Relaxed structures: P2/c LuTaO4(010) on P63/mmc MoSe2(0001)

3 cells of LuTaO4(010) on 8 of MoSe2(0001), with [101] along [11-20]; the film is strained by +1.5% and −3.8% in the plane and +0.1% along its normal. The learned potential PET-MAD placed the film on the substrate, for up to three pairs of terminations. DFT then relaxed up to 6 Å on each side of the interface, with the rest of the substrate held and the rest of the film rigid, and the same atoms of each slab alone.

The interface (24 Lu, 32 Mo, 96 O, 64 Se and 24 Ta atoms), relaxed in r2SCAN+rVV10:
240
Lattice="-6.6199 0 0 3.31 -11.466 0 0 0 60.48" pbc="T T F"
Se -1.65 -10.511 6.841
Se 1.66 -10.511 6.841
Se -3.305 -7.644 6.841
Se 0.005 -7.644 6.841
Se -4.96 -4.778 6.841
Se -1.65 -4.778 6.841
Se -3.305 -1.911 6.841
Se 0.005 -1.911 6.841
Mo -3.307 -9.556 8.495
Mo 0.003 -9.556 8.495
Mo -1.652 -6.689 8.495
Mo 1.658 -6.689 8.495
Mo -3.307 -3.823 8.495
Mo 0.003 -3.823 8.495
Mo -4.962 -0.956 8.495
Mo -1.652 -0.956 8.495
Se -1.653 -10.512 10.144
Se 1.657 -10.512 10.144
Se -3.307 -7.646 10.144
Se 0.002 -7.646 10.144
Se -4.962 -4.779 10.144
Se -1.653 -4.779 10.144
Se -3.307 -1.913 10.144
Se 0.002 -1.913 10.144
Se -3.31 -9.555 13.429
Se 0 -9.555 13.429
Se -1.655 -6.688 13.429
Se 1.655 -6.688 13.429
Se -3.31 -3.822 13.429
Se 0 -3.822 13.429
Se -4.965 -0.956 13.429
Se -1.655 -0.956 13.429
Mo -1.655 -10.51 15.088
Mo 1.655 -10.51 15.088
Mo -3.31 -7.644 15.088
Mo 0 -7.644 15.088
Mo -4.965 -4.777 15.088
Mo -1.655 -4.777 15.088
Mo -3.31 -1.911 15.088
Mo 0 -1.911 15.088
Se -3.31 -9.555 16.748
Se 0 -9.555 16.748
Se -1.655 -6.688 16.748
Se 1.655 -6.688 16.748
Se -3.31 -3.822 16.748
Se 0 -3.822 16.748
Se -4.965 -0.956 16.748
Se -1.655 -0.956 16.748
Se -1.655 -10.51 19.992
Se 1.655 -10.51 19.992
Se -3.31 -7.644 19.992
Se 0 -7.644 19.992
Se -4.965 -4.777 19.992
Se -1.655 -4.777 19.992
Se -3.31 -1.911 19.992
Se 0 -1.911 19.992
Mo -3.31 -9.555 21.651
Mo 0 -9.555 21.651
Mo -1.655 -6.688 21.651
Mo 1.655 -6.688 21.651
Mo -3.31 -3.822 21.651
Mo 0 -3.822 21.651
Mo -4.965 -0.956 21.651
Mo -1.655 -0.956 21.651
Se -1.655 -10.51 23.311
Se 1.655 -10.51 23.311
Se -3.31 -7.644 23.311
Se 0 -7.644 23.311
Se -4.965 -4.777 23.311
Se -1.655 -4.777 23.311
Se -3.31 -1.911 23.311
Se 0 -1.911 23.311
Se -3.309 -9.539 26.512
Se 0.003 -9.542 26.507
Se -1.662 -6.679 26.543
Se 1.651 -6.679 26.543
Se -3.312 -3.836 26.544
Se -0.003 -3.834 26.547
Se -4.977 -0.964 26.508
Se -1.663 -0.962 26.512
Mo -1.652 -10.509 28.153
Mo 1.656 -10.508 28.158
Mo -3.315 -7.644 28.192
Mo -0.005 -7.646 28.187
Mo -4.966 -4.776 28.21
Mo -1.657 -4.777 28.212
Mo -3.322 -1.909 28.171
Mo -0.011 -1.909 28.178
Se -3.299 -9.572 29.823
Se 0.006 -9.571 29.815
Se -4.978 -0.94 29.81
Se -1.674 -0.941 29.816
Se -1.661 -6.701 29.854
Se 1.644 -6.699 29.854
Se -3.31 -3.802 29.858
Se 0.001 -3.806 29.862
O -0.918 -9.065 32.802
O 1.992 -9.029 32.793
O -4.201 -5.247 32.802
O -1.289 -5.207 32.801
O -0.863 -1.474 32.814
O -4.567 -1.438 32.823
Lu -2.772 -9.06 33.798
Lu 0.565 -5.236 33.805
Lu -2.716 -1.429 33.82
Ta 0.541 -9.06 33.913
Ta -2.744 -5.238 33.915
Ta -6.029 -1.427 33.929
O -2.744 -11.041 34.654
O 0.567 -10.907 34.654
O 0.555 -7.217 34.658
O -2.743 -7.084 34.655
O -2.743 -3.4 34.676
O 0.573 -3.267 34.681
O 2.179 -9.134 35.468
O -1.054 -8.99 35.475
O -1.129 -5.315 35.475
O -4.36 -5.171 35.477
O -4.434 -1.494 35.49
O -1.045 -1.344 35.48
Ta 2.221 -10.97 36.16
Ta -1.091 -7.152 36.16
Ta -4.397 -3.336 36.172
Lu -1.088 -10.972 36.496
Lu -4.401 -7.152 36.494
Lu -1.087 -3.332 36.501
O 0.844 -11.305 37.358
O -3.021 -10.635 37.358
O -2.47 -7.486 37.358
O 0.288 -6.817 37.36
O 0.844 -3.666 37.37
O -3.018 -2.995 37.37
O -0.806 -9.367 38.167
O 1.938 -8.754 38.169
O -4.115 -5.545 38.167
O -1.372 -4.932 38.169
O -0.806 -1.722 38.167
O -4.682 -1.11 38.169
Lu -2.744 -9.065 39.053
Lu 0.566 -5.243 39.053
Lu -2.744 -1.421 39.053
Ta 0.567 -9.062 39.393
Ta -2.743 -5.24 39.393
Ta -6.053 -1.418 39.393
O -2.74 -11.061 40.134
O 0.567 -10.887 40.129
O 0.57 -7.239 40.134
O -2.742 -7.065 40.129
O -2.74 -3.417 40.134
O 0.568 -3.243 40.129
O 2.224 -9.15 40.816
O -1.088 -8.976 40.815
O -1.086 -5.328 40.816
O -4.398 -5.154 40.815
O -4.396 -1.506 40.816
O -1.088 -1.332 40.815
Ta 2.22 -10.975 41.554
Ta -1.09 -7.153 41.554
Ta -4.4 -3.331 41.554
Lu -1.091 -10.973 41.895
Lu -4.401 -7.151 41.895
Lu -1.091 -3.329 41.895
O 0.847 -11.281 42.777
O -3.028 -10.666 42.779
O -2.463 -7.459 42.777
O 0.282 -6.844 42.779
O 0.847 -3.637 42.777
O -3.028 -3.022 42.779
O -0.806 -9.367 43.547
O 1.938 -8.754 43.549
O -4.115 -5.545 43.547
O -1.372 -4.932 43.549
O -0.806 -1.722 43.547
O -4.682 -1.11 43.549
Lu -2.744 -9.065 44.433
Lu 0.566 -5.243 44.433
Lu -2.744 -1.421 44.433
Ta 0.567 -9.062 44.773
Ta -2.743 -5.24 44.773
Ta -6.053 -1.418 44.773
O -2.74 -11.061 45.514
O 0.567 -10.887 45.509
O 0.57 -7.239 45.514
O -2.742 -7.065 45.509
O -2.74 -3.417 45.514
O 0.568 -3.243 45.509
O 2.224 -9.15 46.196
O -1.088 -8.976 46.196
O -1.086 -5.328 46.196
O -4.398 -5.154 46.196
O -4.396 -1.506 46.196
O -1.088 -1.332 46.196
Ta 2.22 -10.975 46.934
Ta -1.09 -7.153 46.934
Ta -4.4 -3.331 46.934
Lu -1.091 -10.973 47.275
Lu -4.401 -7.151 47.275
Lu -1.091 -3.329 47.275
O 0.847 -11.281 48.158
O -3.028 -10.666 48.159
O -2.463 -7.459 48.158
O 0.282 -6.844 48.159
O 0.847 -3.637 48.158
O -3.028 -3.022 48.159
O -0.801 -9.389 48.992
O 1.93 -8.735 48.992
O -4.111 -5.567 48.992
O -1.38 -4.913 48.992
O -0.801 -1.745 48.992
O -4.69 -1.091 48.992
Lu -2.746 -9.063 49.856
Lu 0.564 -5.241 49.856
Lu -2.746 -1.419 49.856
Ta 0.565 -9.062 50.205
Ta -2.745 -5.24 50.205
Ta -6.055 -1.418 50.205
O -2.787 -11.054 50.89
O 0.605 -10.894 50.89
O 0.523 -7.232 50.89
O -2.705 -7.072 50.89
O -2.787 -3.41 50.89
O 0.605 -3.25 50.89
O 2.212 -9.14 51.711
O -1.086 -8.986 51.713
O -1.098 -5.318 51.711
O -4.396 -5.164 51.713
O -4.408 -1.496 51.711
O -1.087 -1.342 51.713
Ta 2.216 -10.975 52.465
Ta -1.094 -7.153 52.465
Ta -4.404 -3.331 52.465
Lu -1.095 -10.974 52.578
Lu -4.405 -7.152 52.578
Lu -1.095 -3.329 52.578
O 0.771 -10.999 53.594
O -2.96 -10.947 53.593
O -2.539 -7.177 53.594
O 0.35 -7.125 53.593
O 0.771 -3.355 53.594
O -2.96 -3.303 53.593

The strained slab of P2/c LuTaO4(010) alone (24 Lu, 96 O and 24 Ta atoms), relaxed in r2SCAN+rVV10:
144
Lattice="-6.6199 0 0 3.31 -11.466 0 0 0 34.56" pbc="T T F"
O -0.896 -9.071 6.914
O 2.025 -9.042 6.914
O -4.206 -5.249 6.914
O -1.285 -5.22 6.914
O -4.595 -1.398 6.914
O -0.896 -1.427 6.914
Lu -2.745 -9.057 7.934
Lu 0.564 -5.235 7.934
Lu -2.746 -1.413 7.934
Ta 0.564 -9.057 8.021
Ta -2.746 -5.235 8.021
Ta -6.056 -1.413 8.021
O -2.746 -11.038 8.777
O 0.565 -10.897 8.776
O 0.564 -7.216 8.777
O -2.745 -7.075 8.776
O -2.746 -3.394 8.777
O 0.565 -3.253 8.776
O 2.185 -9.131 9.589
O -1.056 -8.983 9.589
O -1.125 -5.309 9.589
O -4.366 -5.161 9.589
O -4.435 -1.487 9.589
O -1.056 -1.339 9.589
Ta 2.219 -10.968 10.277
Ta -1.091 -7.146 10.277
Ta -4.401 -3.324 10.277
Lu -1.091 -10.968 10.61
Lu -4.401 -7.146 10.61
Lu -1.091 -3.324 10.61
O 0.841 -11.303 11.475
O -3.022 -10.632 11.476
O -2.469 -7.48 11.475
O 0.288 -6.81 11.476
O 0.841 -3.659 11.475
O -3.022 -2.988 11.476
O -0.807 -9.361 12.283
O 1.937 -8.749 12.285
O -4.117 -5.539 12.283
O -1.373 -4.927 12.285
O -0.807 -1.717 12.283
O -4.683 -1.105 12.285
Lu -2.746 -9.06 13.169
Lu 0.564 -5.238 13.169
Lu -2.746 -1.416 13.169
Ta 0.565 -9.057 13.509
Ta -2.745 -5.235 13.509
Ta -6.055 -1.413 13.509
O -2.742 -11.056 14.25
O 0.566 -10.882 14.245
O 0.568 -7.234 14.25
O -2.744 -7.06 14.245
O -2.742 -3.412 14.25
O 0.566 -3.238 14.245
O 2.222 -9.145 14.932
O -1.09 -8.971 14.931
O -1.088 -5.323 14.932
O -4.4 -5.149 14.931
O -4.398 -1.5 14.932
O -1.09 -1.327 14.931
Ta 2.218 -10.969 15.67
Ta -1.092 -7.147 15.67
Ta -4.402 -3.325 15.67
Lu -1.093 -10.968 16.011
Lu -4.402 -7.146 16.011
Lu -1.092 -3.324 16.011
O 0.845 -11.276 16.893
O -3.03 -10.661 16.895
O -2.465 -7.454 16.893
O 0.28 -6.838 16.895
O 0.845 -3.632 16.893
O -3.03 -3.017 16.895
O -0.807 -9.361 17.663
O 1.937 -8.749 17.665
O -4.117 -5.539 17.663
O -1.373 -4.927 17.665
O -0.807 -1.717 17.663
O -4.683 -1.105 17.665
Lu -2.746 -9.06 18.549
Lu 0.564 -5.238 18.549
Lu -2.746 -1.416 18.549
Ta 0.565 -9.057 18.889
Ta -2.745 -5.235 18.889
Ta -6.055 -1.413 18.889
O -2.742 -11.056 19.63
O 0.566 -10.882 19.625
O 0.568 -7.234 19.63
O -2.744 -7.06 19.625
O -2.742 -3.412 19.63
O 0.566 -3.238 19.625
O 2.222 -9.145 20.312
O -1.09 -8.971 20.312
O -1.088 -5.323 20.312
O -4.4 -5.149 20.312
O -4.398 -1.5 20.312
O -1.09 -1.327 20.312
Ta 2.218 -10.969 21.05
Ta -1.092 -7.147 21.05
Ta -4.402 -3.325 21.05
Lu -1.093 -10.968 21.391
Lu -4.402 -7.146 21.391
Lu -1.092 -3.324 21.391
O 0.845 -11.276 22.274
O -3.03 -10.661 22.275
O -2.465 -7.454 22.274
O 0.28 -6.838 22.275
O 0.845 -3.632 22.274
O -3.03 -3.017 22.275
O -0.803 -9.384 23.108
O 1.928 -8.73 23.108
O -4.113 -5.562 23.108
O -1.382 -4.908 23.108
O -0.803 -1.74 23.108
O -4.692 -1.086 23.108
Lu -2.748 -9.058 23.972
Lu 0.562 -5.236 23.972
Lu -2.748 -1.414 23.972
Ta 0.563 -9.057 24.32
Ta -2.747 -5.235 24.32
Ta -6.057 -1.413 24.32
O -2.789 -11.049 25.006
O 0.604 -10.889 25.006
O 0.521 -7.227 25.006
O -2.706 -7.067 25.006
O -2.789 -3.405 25.006
O 0.604 -3.245 25.006
O 2.21 -9.134 25.827
O -1.088 -8.981 25.829
O -1.1 -5.312 25.827
O -4.398 -5.159 25.829
O -4.41 -1.49 25.827
O -1.088 -1.337 25.829
Ta 2.214 -10.969 26.581
Ta -1.096 -7.147 26.581
Ta -4.406 -3.325 26.581
Lu -1.097 -10.968 26.694
Lu -4.407 -7.146 26.694
Lu -1.097 -3.324 26.694
O 0.769 -10.994 27.71
O -2.962 -10.941 27.709
O -2.541 -7.172 27.71
O 0.348 -7.12 27.709
O -2.962 -3.297 27.709
O 0.769 -3.35 27.71
